Relaxed structures: Pnma GeS(100) on P63/mmc MoTe2(0001)

4 cells of GeS(100) on 6 of MoTe2(0001), with [010] along [11-20]; the film is strained by +4.5% and −1.6% in the plane and −0.1% along its normal. The learned potential PET-MAD placed the film on the substrate, for up to three pairs of terminations. DFT then relaxed up to 6 Å on each side of the interface, with the rest of the substrate held and the rest of the film rigid, and the same atoms of each slab alone.

The strained slab of Pnma GeS(100) alone (40 Ge and 40 S atoms), relaxed in r2SCAN+rVV10:
80
Lattice="3.5458 0 0 0 18.4246 0 0 0 38.4" pbc="T T F"
Ge 0.243 0.23 7.311
Ge 0.244 4.838 7.312
Ge 0.243 9.444 7.312
Ge 0.243 14.047 7.311
S 2.017 3.235 7.609
S 2.016 7.84 7.609
S 2.016 12.444 7.61
S 2.016 17.05 7.609
S 0.242 0.913 9.632
S 0.243 5.52 9.632
S 0.241 10.124 9.632
S 0.243 14.729 9.632
Ge 2.015 2.524 9.935
Ge 2.016 7.131 9.936
Ge 2.014 11.734 9.936
Ge 2.016 16.34 9.936
Ge 0.245 3.705 12.622
Ge 0.245 8.311 12.622
Ge 0.245 12.918 12.622
Ge 0.245 17.524 12.622
S 2.016 0.708 12.916
S 2.016 5.315 12.916
S 2.016 9.921 12.916
S 2.016 14.527 12.916
S 0.242 3.014 14.968
S 0.242 7.621 14.968
S 0.242 12.227 14.968
S 0.242 16.833 14.968
Ge 2.012 1.397 15.261
Ge 2.012 6.003 15.261
Ge 2.012 10.61 15.261
Ge 2.012 15.216 15.261
Ge 0.244 0.191 17.881
Ge 0.244 4.797 17.881
Ge 0.244 9.403 17.881
Ge 0.244 14.009 17.881
S 2.019 3.186 18.184
S 2.019 7.792 18.184
S 2.019 12.398 18.184
S 2.019 17.004 18.184
S 0.24 0.885 20.223
S 0.24 5.491 20.223
S 0.24 10.097 20.223
S 0.24 14.703 20.223
Ge 2.016 2.497 20.526
Ge 2.016 7.104 20.526
Ge 2.016 11.71 20.526
Ge 2.016 16.316 20.526
Ge 0.245 3.705 23.134
Ge 0.245 8.311 23.134
Ge 0.245 12.918 23.134
Ge 0.245 17.524 23.134
S 2.016 0.708 23.428
S 2.016 5.315 23.428
S 2.016 9.921 23.428
S 2.016 14.527 23.428
S 0.242 3.014 25.48
S 0.242 7.621 25.48
S 0.242 12.227 25.48
S 0.242 16.833 25.48
Ge 2.012 1.397 25.772
Ge 2.012 6.003 25.772
Ge 2.012 10.61 25.772
Ge 2.012 15.216 25.772
Ge 0.243 0.239 28.479
Ge 0.243 4.846 28.479
Ge 0.243 9.452 28.479
Ge 0.243 14.058 28.479
S 2.016 3.237 28.791
S 2.016 7.843 28.791
S 2.016 12.45 28.791
S 2.016 17.056 28.791
S 0.242 0.95 30.796
S 0.242 5.556 30.796
S 0.242 10.163 30.796
S 0.242 14.769 30.796
Ge 2.015 2.558 31.118
Ge 2.015 7.165 31.118
Ge 2.015 11.771 31.118
Ge 2.015 16.377 31.118
